Relaxed structures from a DFT study of F on S's site at the I2 stacking fault on (0001) in CdS (P63mc)

They can include metastable forms and reference structures, such as a clean host or a free molecule. Learned potentials proposed many of the starting structures, and made any amorphous part.

A guest at one site (Cd96FS95, charge +1), relaxed in r2SCAN:
192
Lattice="12.4917 -7.2121 0 0 14.4242 0 -2.082 -1.202 27.0713" pbc="T T T"
Cd 10.411 -3.609 0.003
Cd -0.001 -0.001 0
Cd 4.163 0 0.003
Cd 2.082 3.605 0.004
Cd 6.245 3.605 0.006
Cd 2.081 10.82 0.003
S 8.324 0.002 2.55
S 4.165 7.207 2.55
S 6.242 -3.604 2.551
S 10.414 -3.609 2.558
S 0.003 0.001 2.555
S 4.161 0.001 2.557
S 2.082 3.602 2.558
S 6.243 3.603 2.56
S 10.416 3.608 2.551
S 0 7.206 2.551
S 8.333 7.215 2.551
S 2.082 10.822 2.558
Cd 10.415 -6.013 3.387
Cd 4.164 -2.4 3.387
Cd 8.328 -2.404 3.368
Cd 2.082 1.201 3.39
Cd 6.243 1.198 3.387
Cd 10.41 1.201 3.368
Cd 0.004 4.805 3.387
Cd 4.16 4.806 3.387
Cd 8.33 4.808 3.368
Cd 2.083 8.413 3.368
Cd 6.246 8.414 3.368
Cd 0 12.025 3.388
S 10.421 -6.018 5.949
S 4.165 -2.392 5.948
S 8.328 -2.404 5.925
S 6.236 1.194 5.949
S 10.41 1.201 5.926
S 0.012 4.802 5.948
S 4.153 4.802 5.949
S 8.329 4.808 5.925
S 2.082 8.413 5.926
S 6.246 8.413 5.926
S -0.001 12.032 5.949
S 2.082 1.201 5.955
Cd 6.248 -3.609 6.747
Cd 10.407 -3.605 6.742
Cd 8.331 -0.002 6.748
Cd 6.249 3.607 6.742
Cd 10.408 3.603 6.748
Cd 0 7.214 6.748
Cd 4.165 7.215 6.748
Cd 8.325 7.211 6.747
Cd 2.082 10.814 6.743
Cd 0.009 0.004 6.792
Cd 4.156 0.004 6.791
Cd 2.082 3.595 6.791
S 6.249 -3.609 9.308
S 10.404 -3.603 9.302
S 8.331 -0.002 9.308
S 6.252 3.609 9.302
S 10.408 3.604 9.308
S 0 7.215 9.308
S 4.165 7.215 9.308
S 8.325 7.211 9.308
S 2.082 10.811 9.303
S 0.016 0.008 9.377
S 4.149 0.008 9.377
S 2.082 3.588 9.377
Cd 10.388 -5.999 10.12
Cd 4.165 -2.429 10.12
Cd 8.324 -2.402 10.135
Cd 2.083 1.201 10.143
Cd 6.268 1.214 10.12
Cd 10.41 1.201 10.14
Cd -0.021 4.82 10.12
Cd 4.185 4.82 10.12
Cd 8.332 4.81 10.135
Cd 2.082 8.409 10.135
Cd 6.246 8.413 10.14
Cd -0.001 11.995 10.121
S 10.467 -6.033 12.676
S 8.353 -2.418 12.688
S 4.155 -2.343 12.676
F 2.083 1.201 12.701
S 6.189 1.179 12.676
S 10.41 1.202 12.694
S 0.049 4.768 12.677
S 4.116 4.768 12.676
S 8.303 4.794 12.688
S 2.082 8.442 12.688
S 6.246 8.414 12.694
S 0.011 12.082 12.677
Cd 8.355 -4.829 13.523
Cd 2.083 -1.189 13.52
Cd 6.281 -1.223 13.541
Cd 10.442 -1.216 13.524
Cd 0.008 2.398 13.522
Cd 4.156 2.398 13.522
Cd 8.301 2.383 13.523
Cd 2.083 6.05 13.541
Cd 6.214 5.996 13.524
Cd 10.375 5.989 13.541
Cd -0.004 9.65 13.524
Cd 4.168 9.65 13.524
S 2.083 -1.145 16.032
S 0.05 2.376 16.034
S 4.115 2.375 16.034
S 8.347 -4.823 16.065
S 6.26 -1.21 16.076
S 10.433 -1.211 16.065
S 8.309 2.389 16.065
S 2.082 6.026 16.077
S 6.223 6.001 16.065
S 10.397 6.002 16.076
S -0.003 9.64 16.065
S 4.168 9.64 16.065
Cd 6.268 -3.616 16.922
Cd 10.437 -3.621 16.894
Cd -0.024 -0.015 16.938
Cd 4.189 -0.014 16.938
Cd 8.348 -0.014 16.923
Cd 2.083 3.635 16.938
Cd 6.219 3.59 16.894
Cd 10.388 3.596 16.923
Cd 0.003 7.236 16.923
Cd 4.162 7.237 16.923
Cd 8.308 7.198 16.922
Cd 2.083 10.85 16.894
S 10.422 -3.613 19.437
S 6.235 3.599 19.437
S 2.083 10.832 19.437
S 6.253 -3.608 19.461
S -0.001 -0.001 19.466
S 4.166 -0.001 19.467
S 8.334 -0.005 19.461
S 2.083 3.608 19.467
S 10.403 3.603 19.461
S 0.002 7.219 19.461
S 4.163 7.219 19.462
S 8.322 7.207 19.461
Cd 8.338 -4.81 20.299
Cd 2.082 -1.202 20.315
Cd 6.254 -1.206 20.308
Cd 10.417 -1.21 20.3
Cd 0 2.404 20.315
Cd 4.165 2.404 20.315
Cd 8.318 2.402 20.3
Cd 2.082 6.018 20.308
Cd 6.24 6.002 20.3
Cd 10.403 6.006 20.306
Cd 0.004 9.626 20.299
Cd 4.161 9.626 20.3
S 8.331 -4.808 22.843
S 10.412 -1.205 22.845
S 8.325 2.404 22.845
S 6.245 6.007 22.845
S 10.41 6.01 22.849
S 0.002 9.618 22.843
S 4.163 9.619 22.844
S 2.082 -1.202 22.854
S 6.247 -1.203 22.851
S 0.001 2.403 22.854
S 4.164 2.404 22.854
S 2.082 6.01 22.851
Cd 6.248 -3.609 23.687
Cd 10.409 -3.606 23.693
Cd -0.001 -0.001 23.693
Cd 4.166 -0.001 23.693
Cd 8.331 0 23.685
Cd 2.082 3.607 23.693
Cd 6.247 3.606 23.695
Cd 10.41 3.604 23.684
Cd -0.001 7.215 23.687
Cd 4.166 7.214 23.685
Cd 8.326 7.212 23.684
Cd 2.082 10.817 23.693
S 6.249 -3.608 26.236
S 10.411 -3.608 26.24
S 0 -0.001 26.24
S 4.163 0 26.24
S 8.329 0 26.234
S 2.082 3.604 26.24
S 6.245 3.605 26.243
S 10.411 3.606 26.234
S 0 7.215 26.237
S 4.165 7.213 26.234
S 8.329 7.212 26.234
S 2.081 10.819 26.24
Cd 4.164 -4.808 27.068
Cd 6.247 -1.203 27.067
Cd 8.331 2.404 27.068
Cd -2.081 6.009 27.068
Cd 2.082 6.01 27.067
Cd 6.248 6.012 27.068

A guest at one site (Cd96FS95, charge +1), relaxed in r2SCAN:
192
Lattice="12.4917 -7.2121 0 0 14.4242 0 -2.082 -1.202 27.0713" pbc="T T T"
Cd 10.411 -3.613 0.007
Cd 0 0 0.017
Cd 4.158 0.003 0.007
Cd 2.082 3.599 0.007
Cd 10.416 3.609 0.006
Cd 8.333 7.215 0.006
Cd 2.076 10.822 0.007
S 6.25 -3.608 2.539
S 8.328 0 2.541
S 6.242 3.604 2.54
S 0 7.217 2.539
S 4.164 7.212 2.541
S 10.411 -3.622 2.569
S 0 0 2.584
S 4.15 0.008 2.569
S 2.082 3.59 2.569
S 10.424 3.614 2.568
S 8.342 7.22 2.568
S 2.068 10.827 2.569
Cd 10.419 -6.016 3.424
Cd 4.171 -2.408 3.354
Cd 8.328 -2.402 3.363
Cd 2.073 1.197 3.424
Cd 6.248 1.201 3.363
Cd 10.409 1.201 3.364
Cd 0 4.816 3.354
Cd 4.164 4.81 3.363
Cd 8.322 4.804 3.354
Cd 2.084 8.413 3.363
Cd 6.244 8.413 3.364
Cd 0 12.031 3.424
S 4.181 -2.414 5.913
S 8.33 -2.402 5.923
S 6.247 1.199 5.923
S 10.407 1.203 5.924
S 0 4.828 5.913
S 4.162 4.81 5.923
S 8.311 4.798 5.913
S 2.085 8.415 5.923
S 6.245 8.411 5.923
S 10.425 -6.019 6.013
S 2.067 1.193 6.013
S 0 12.037 6.013
Cd 10.417 -3.574 6.738
Cd 4.189 -0.022 6.739
Cd 2.075 3.638 6.739
Cd 10.379 3.596 6.738
Cd 8.304 7.19 6.738
Cd 2.113 10.808 6.738
Cd 6.258 -3.613 6.754
Cd 0 0 6.791
Cd 8.328 0 6.756
Cd 6.234 3.599 6.754
Cd 0 7.226 6.754
Cd 4.164 7.212 6.756
S 6.277 -3.624 9.306
S 10.467 -3.636 9.294
F 0.001 0 9.289
S 4.11 -0.033 9.294
S 8.328 0 9.31
S 2.026 3.576 9.294
S 6.215 3.588 9.306
S 10.409 3.671 9.294
S 0.001 7.248 9.306
S 4.164 7.212 9.31
S 8.384 7.178 9.294
S 2.084 10.883 9.294
Cd 10.412 -6.011 10.118
Cd 8.364 -2.416 10.136
Cd 2.081 1.201 10.118
Cd 6.218 1.178 10.136
Cd 10.403 1.239 10.136
Cd 4.129 4.796 10.136
Cd 6.275 8.39 10.135
Cd 2.09 8.451 10.136
Cd 0.001 12.023 10.118
Cd 4.209 -2.43 10.167
Cd 8.283 4.782 10.167
Cd 0.001 4.86 10.167
S 10.46 -6.038 12.633
S 2.033 1.173 12.633
S 0.001 12.078 12.633
S 4.182 -2.414 12.699
S 8.352 -2.413 12.679
S 6.226 1.186 12.679
S 10.406 1.228 12.678
S 0.001 4.829 12.699
S 4.14 4.799 12.679
S 8.311 4.798 12.699
S 2.087 8.44 12.679
S 6.267 8.398 12.678
Cd 8.358 -4.825 13.503
Cd 2.105 -1.215 13.541
Cd 6.27 -1.215 13.54
Cd 10.409 -1.174 13.539
Cd 0.001 2.431 13.541
Cd 4.134 2.387 13.503
Cd 8.305 2.39 13.539
Cd 2.083 6.038 13.54
Cd 6.222 5.997 13.539
Cd 10.388 5.997 13.54
Cd 4.188 9.602 13.539
Cd 0.001 9.651 13.503
S 8.345 -4.817 16.047
S 4.147 2.394 16.047
S 0 9.635 16.047
S 2.083 -1.202 16.071
S 6.253 -1.207 16.079
S 10.411 -1.193 16.078
S 0 2.405 16.071
S 8.32 2.401 16.078
S 2.081 6.019 16.079
S 6.239 6.005 16.078
S 10.41 6.01 16.07
S 4.173 9.613 16.078
Cd 6.263 -3.616 16.915
Cd 10.409 -3.599 16.92
Cd 0 0 16.921
Cd 4.17 -0.002 16.921
Cd 8.328 0 16.935
Cd 2.083 3.612 16.921
Cd 6.228 3.596 16.914
Cd 10.405 3.603 16.919
Cd 0 7.232 16.915
Cd 4.164 7.212 16.935
Cd 8.322 7.21 16.919
Cd 2.088 10.815 16.92
S 6.251 -3.61 19.46
S 10.41 -3.605 19.462
S 0 0 19.463
S 4.164 0 19.464
S 8.328 0 19.475
S 2.082 3.606 19.464
S 6.24 3.603 19.459
S 10.409 3.606 19.461
S 0 7.219 19.46
S 4.164 7.212 19.475
S 8.327 7.212 19.461
S 2.083 10.818 19.462
Cd 8.331 -4.81 20.308
Cd 2.082 -1.203 20.304
Cd 6.245 -1.206 20.304
Cd 10.414 -1.201 20.307
Cd -0.001 2.404 20.304
Cd 4.162 2.403 20.311
Cd 8.325 2.408 20.304
Cd 2.078 6.012 20.304
Cd 6.248 6.005 20.304
Cd 10.409 6.01 20.303
Cd 0 9.62 20.308
Cd 4.167 9.619 20.307
S 8.331 -4.811 22.856
S 2.079 -1.202 22.852
S 6.245 -1.203 22.853
S 10.411 -1.204 22.856
S -0.002 2.402 22.852
S 4.165 2.405 22.859
S 8.328 2.408 22.853
S 2.081 6.01 22.853
S 6.249 6.008 22.853
S 10.41 6.01 22.852
S -0.001 9.62 22.856
S 4.163 9.618 22.856
Cd 6.249 -3.608 23.686
Cd 10.411 -3.608 23.694
Cd -0.002 -0.001 23.69
Cd 4.162 -0.003 23.685
Cd 8.328 0.003 23.681
Cd 2.079 3.605 23.685
Cd 6.248 3.607 23.695
Cd 10.409 3.609 23.691
Cd 0 7.215 23.686
Cd 4.166 7.211 23.681
Cd 8.33 7.21 23.691
Cd 2.081 10.82 23.694
S 6.253 -3.609 26.24
S 10.41 -3.611 26.248
S -0.005 -0.003 26.245
S 4.158 -0.005 26.239
S 8.327 0.007 26.236
S 2.075 3.603 26.239
S 6.25 3.608 26.249
S 10.41 3.612 26.246
S 0.001 7.219 26.24
S 4.17 7.208 26.236
S 8.333 7.208 26.246
S 2.078 10.821 26.248
Cd 6.247 -1.202 27.055
Cd 10.409 -1.2 27.053
Cd 4.162 2.403 27.054
Cd 2.083 6.01 27.055
Cd 4.166 9.614 27.053

A guest at one site (Cd96FS95, charge +1), relaxed in r2SCAN:
192
Lattice="12.4917 -7.2121 0 0 14.4242 0 -2.082 -1.202 27.0713" pbc="T T T"
Cd -0.001 0.001 0.017
S 6.274 -3.621 2.535
S 10.465 -3.638 2.529
F 0.001 0 2.542
S 4.108 -0.029 2.529
S 8.328 0.001 2.545
S 2.027 3.574 2.529
S 6.218 3.591 2.534
S 10.411 3.672 2.53
S 0 7.246 2.534
S 4.164 7.214 2.545
S 8.384 7.183 2.529
S 2.08 10.884 2.529
Cd 10.415 -6.011 3.361
Cd 4.207 -2.427 3.397
Cd 8.36 -2.417 3.369
Cd 2.077 1.2 3.361
Cd 6.217 1.183 3.37
Cd 10.406 1.239 3.37
Cd 4.131 4.795 3.37
Cd 8.284 4.785 3.398
Cd 0 4.86 3.398
Cd 6.274 8.395 3.369
Cd 2.086 8.451 3.37
Cd 0 12.029 3.361
S 10.449 -6.031 5.877
S 4.172 -2.407 5.928
S 8.338 -2.409 5.911
S 2.043 1.181 5.877
S 6.235 1.198 5.911
S 10.41 1.216 5.911
S 0 4.819 5.928
S 4.153 4.803 5.911
S 8.32 4.805 5.929
S 2.082 8.428 5.911
S 6.257 8.41 5.911
S 0 12.067 5.877
Cd 6.259 -3.612 6.767
Cd 10.415 -3.614 6.753
Cd 0.001 0.002 6.833
Cd 4.153 0.002 6.753
Cd 8.328 0.001 6.754
Cd 2.077 3.598 6.753
Cd 6.233 3.6 6.767
Cd 10.415 3.617 6.752
Cd 0 7.228 6.767
Cd 4.164 7.214 6.754
Cd 8.339 7.214 6.752
Cd 2.076 10.829 6.752
S 6.247 -3.605 9.306
S 10.41 -3.614 9.292
S 0.001 0.001 9.345
S 4.156 0.005 9.293
S 8.328 0.001 9.297
S 2.082 3.598 9.293
S 6.245 3.607 9.305
S 10.418 3.611 9.292
S 0 7.214 9.306
S 4.164 7.213 9.296
S 8.335 7.218 9.292
S 2.075 10.824 9.292
Cd 4.161 -2.401 10.138
Cd 8.332 -2.403 10.143
Cd 6.245 1.2 10.143
Cd 10.408 1.205 10.144
Cd 0 4.805 10.139
Cd 4.161 4.809 10.143
Cd 8.332 4.811 10.137
Cd 2.084 8.418 10.143
Cd 6.247 8.412 10.143
Cd 10.4 -6.003 10.169
Cd 2.092 1.209 10.172
Cd 0 12.01 10.169
S 10.408 -6.009 12.707
S 4.163 -2.403 12.685
S 8.33 -2.404 12.688
S 2.085 1.204 12.709
S 6.246 1.202 12.688
S 10.409 1.203 12.689
S 0 4.808 12.685
S 4.163 4.809 12.688
S 8.329 4.809 12.683
S 2.083 8.416 12.688
S 6.246 8.414 12.689
S 0 12.019 12.707
Cd 8.323 -4.805 13.539
Cd 2.086 -1.204 13.541
Cd 6.246 -1.203 13.53
Cd 10.411 -1.202 13.533
Cd 0 2.409 13.541
Cd 4.171 2.409 13.541
Cd 8.327 2.406 13.53
Cd 2.081 6.012 13.53
Cd 6.247 6.009 13.53
Cd 10.406 6.008 13.54
Cd 0 9.611 13.539
Cd 4.164 9.618 13.533
S 8.327 -4.809 16.087
S 2.08 -1.203 16.089
S 6.245 -1.202 16.081
S 10.41 -1.204 16.083
S -0.002 2.404 16.089
S 4.168 2.407 16.09
S 8.329 2.407 16.081
S 2.082 6.01 16.081
S 6.249 6.01 16.08
S 10.408 6.01 16.088
S -0.001 9.617 16.087
S 4.162 9.618 16.083
Cd 6.245 -3.606 16.92
Cd 10.408 -3.607 16.928
Cd -0.002 -0.001 16.926
Cd 4.163 0 16.92
Cd 8.328 0.003 16.915
Cd 2.081 3.607 16.92
Cd 6.25 3.609 16.928
Cd 10.409 3.606 16.925
Cd 0 7.212 16.92
Cd 4.166 7.211 16.915
Cd 8.327 7.212 16.926
Cd 2.08 10.818 16.928
S 6.251 -3.608 19.473
S 10.409 -3.61 19.483
S -0.006 -0.003 19.481
S 4.158 -0.004 19.473
S 8.327 0.007 19.47
S 2.075 3.604 19.473
S 6.25 3.609 19.482
S 10.409 3.612 19.48
S 0 7.219 19.473
S 4.169 7.208 19.47
S 8.332 7.209 19.48
S 2.078 10.82 19.483
Cd 8.327 -4.814 20.311
Cd 2.076 -1.199 20.311
Cd 6.246 -1.201 20.289
Cd 10.408 -1.199 20.288
Cd -0.001 2.398 20.311
Cd 4.162 2.404 20.288
Cd 8.333 2.407 20.311
Cd 2.082 6.011 20.289
Cd 6.251 6.014 20.312
Cd 10.409 6.01 20.322
Cd -0.006 9.619 20.311
Cd 4.165 9.615 20.288
S 6.245 -1.201 22.846
S 10.409 -1.197 22.846
S 4.16 2.403 22.845
S 2.082 6.011 22.846
S 4.167 9.614 22.845
S 8.327 -4.823 22.873
S 2.067 -1.194 22.873
S -0.001 2.389 22.873
S 8.341 2.413 22.873
S 6.259 6.019 22.873
S 10.409 6.011 22.889
S -0.015 9.625 22.873
Cd 6.245 -3.603 23.668
Cd 10.409 -3.598 23.659
Cd -0.01 -0.004 23.727
Cd 4.165 0 23.668
Cd 8.325 0 23.669
Cd 2.081 3.609 23.668
Cd 6.239 3.603 23.659
Cd 10.409 3.617 23.728
Cd 0.001 7.212 23.668
Cd 4.161 7.212 23.669
Cd 8.336 7.208 23.728
Cd 2.087 10.815 23.659
S 6.248 -3.602 26.228
S 10.409 -3.587 26.218
S 4.164 -0.003 26.227
S 8.323 0.002 26.228
S 2.078 3.61 26.228
S 6.23 3.598 26.218
S 0.003 7.215 26.228
S 4.162 7.21 26.228
S 2.097 10.81 26.218
S -0.015 -0.007 26.317
S 10.409 3.624 26.317
S 8.342 7.205 26.317
Cd 8.333 -4.775 27.045
Cd 2.105 -1.222 27.045
Cd -0.007 2.437 27.045
Cd 8.297 2.395 27.046
Cd 6.221 5.99 27.045
Cd 0.03 9.607 27.045
Cd 4.175 -4.813 27.055
Cd 6.245 -1.201 27.063
Cd 10.409 -1.187 27.054
Cd 4.151 2.398 27.054
Cd 2.081 6.011 27.063

A guest at one site (Cd96FS95, charge +1), relaxed in r2SCAN:
192
Lattice="12.4917 -7.2121 0 0 14.4242 0 -2.082 -1.202 27.0713" pbc="T T T"
Cd 10.366 -3.58 0.014
Cd 6.29 3.632 0.014
Cd 2.082 10.768 0.014
S 6.235 -3.599 2.528
S 10.402 -3.601 2.545
S 0.039 0.023 2.493
S 4.125 0.023 2.493
S 8.317 0.006 2.527
S 2.082 3.561 2.493
S 6.254 3.611 2.545
S 10.421 3.613 2.527
S 0.001 7.2 2.527
S 4.164 7.2 2.527
S 8.339 7.219 2.527
S 2.082 10.809 2.545
Cd 10.421 -6.01 3.369
Cd 4.158 -2.394 3.369
Cd 8.315 -2.396 3.384
Cd 2.082 1.202 3.45
Cd 6.235 1.203 3.369
Cd 10.41 1.202 3.369
Cd 0.006 4.799 3.369
Cd 4.159 4.799 3.369
Cd 8.341 4.816 3.384
Cd 2.082 8.399 3.384
Cd 6.246 8.414 3.369
Cd 0.006 12.03 3.369
S 10.419 -6.014 5.909
S 4.163 -2.394 5.909
S 8.327 -2.403 5.923
S 6.238 1.199 5.909
S 10.41 1.202 5.912
S 0.008 4.803 5.909
S 4.157 4.804 5.909
S 8.33 4.809 5.922
S 2.082 8.413 5.923
S 6.246 8.415 5.912
S 0.001 12.03 5.909
S 2.082 1.202 5.961
Cd 6.242 -3.606 6.76
Cd 10.413 -3.607 6.757
Cd -0.009 -0.005 6.789
Cd 4.174 -0.005 6.788
Cd 8.327 0.005 6.761
Cd 2.083 3.617 6.788
Cd 6.244 3.605 6.756
Cd 10.415 3.606 6.76
Cd -0.002 7.209 6.76
Cd 4.167 7.209 6.761
Cd 8.33 7.217 6.76
Cd 2.082 10.822 6.757
S 6.243 -3.605 9.304
S 10.409 -3.606 9.302
S -0.001 0 9.326
S 4.166 0 9.325
S 8.327 0.003 9.306
S 2.083 3.608 9.325
S 6.247 3.607 9.302
S 10.413 3.606 9.305
S -0.001 7.209 9.304
S 4.166 7.211 9.306
S 8.329 7.216 9.305
S 2.082 10.818 9.302
Cd 8.326 -2.403 10.141
Cd 10.411 1.202 10.145
Cd 8.331 4.81 10.14
Cd 2.081 8.413 10.141
Cd 6.246 8.416 10.145
Cd 10.406 -6.005 10.154
Cd 4.162 -2.408 10.152
Cd 2.083 1.203 10.159
Cd 6.251 1.208 10.154
Cd -0.005 4.809 10.152
Cd 4.171 4.81 10.153
Cd 0.002 12.015 10.154
S 10.408 -6.008 12.702
S 4.16 -2.403 12.701
S 8.324 -2.404 12.693
S 2.083 1.203 12.707
S 6.248 1.207 12.702
S 10.413 1.201 12.696
S -0.002 4.805 12.7
S 4.169 4.808 12.702
S 8.332 4.811 12.691
S 2.08 8.412 12.693
S 6.246 8.418 12.696
S 0.001 12.018 12.702
Cd 8.327 -4.806 13.539
Cd 2.08 -1.201 13.541
Cd 6.244 -1.199 13.529
Cd 10.406 -1.204 13.53
Cd -0.001 2.403 13.541
Cd 4.165 2.405 13.542
Cd 8.334 2.408 13.53
Cd 2.083 6.007 13.529
Cd 6.252 6.014 13.53
Cd 10.412 6.012 13.536
Cd 0.001 9.614 13.539
Cd 4.16 9.615 13.53
S 8.331 -4.809 16.094
S 2.076 -1.199 16.096
S 6.24 -1.198 16.084
S 10.408 -1.208 16.085
S -0.001 2.398 16.096
S 4.161 2.403 16.098
S 8.335 2.408 16.085
S 2.083 6.003 16.084
S 6.253 6.015 16.085
S 10.415 6.014 16.092
S 0 9.62 16.094
S 4.157 9.618 16.085
Cd 6.243 -3.604 16.905
Cd 10.414 -3.609 16.928
Cd 0 0 16.94
Cd 4.158 -0.003 16.929
Cd 8.327 0.001 16.905
Cd 2.076 3.603 16.929
Cd 6.249 3.608 16.906
Cd 10.411 3.613 16.928
Cd 0 7.209 16.905
Cd 4.164 7.211 16.905
Cd 8.334 7.21 16.928
Cd 2.082 10.824 16.928
S 6.242 -3.604 19.462
S 10.423 -3.614 19.49
S 0 0 19.507
S 4.15 -0.008 19.49
S 8.328 0.001 19.462
S 2.068 3.598 19.49
S 6.25 3.609 19.463
S 10.41 3.623 19.489
S 0 7.208 19.462
S 4.164 7.212 19.462
S 8.342 7.205 19.489
S 2.082 10.834 19.49
Cd 8.322 -4.804 20.276
Cd 2.073 -1.197 20.345
Cd 6.248 -1.201 20.285
Cd 10.408 -1.2 20.285
Cd 0 2.395 20.345
Cd 4.17 2.408 20.276
Cd 8.328 2.402 20.284
Cd 2.084 6.012 20.285
Cd 6.244 6.012 20.284
Cd 10.418 6.015 20.345
Cd 0 9.609 20.276
Cd 4.164 9.614 20.285
S 8.312 -4.799 22.835
S 6.247 -1.198 22.845
S 10.406 -1.203 22.844
S 4.18 2.413 22.835
S 8.331 2.402 22.844
S 2.086 6.009 22.845
S 6.245 6.015 22.844
S 0 9.598 22.835
S 4.161 9.614 22.844
S 2.068 -1.194 22.934
S 0 2.388 22.934
S 10.424 6.019 22.934
Cd 6.234 -3.599 23.671
Cd 10.379 -3.595 23.662
Cd 0 0 23.705
Cd 4.188 0.022 23.662
Cd 8.328 0 23.679
Cd 2.112 3.617 23.662
Cd 6.258 3.613 23.671
Cd 10.416 3.575 23.662
Cd 0 7.199 23.671
Cd 4.164 7.212 23.679
Cd 8.303 7.234 23.662
Cd 2.076 10.787 23.662
S 10.412 -3.67 26.217
S 6.218 -3.589 26.222
F 0.001 0 26.23
S 4.107 0.031 26.217
S 8.328 0 26.233
S 2.08 3.542 26.217
S 6.274 3.623 26.222
S 10.465 3.64 26.217
S 0 7.18 26.222
S 4.164 7.212 26.233
S 8.385 7.243 26.217
S 2.027 10.852 26.217
Cd -2.076 -1.198 27.049
Cd 2.076 -1.198 27.048
Cd 0 2.398 27.049
Cd 6.217 -1.181 27.057
Cd 10.406 -1.237 27.057
Cd 8.36 2.419 27.057
Cd 2.086 5.975 27.057
Cd 6.275 6.031 27.057
Cd 4.131 9.631 27.058
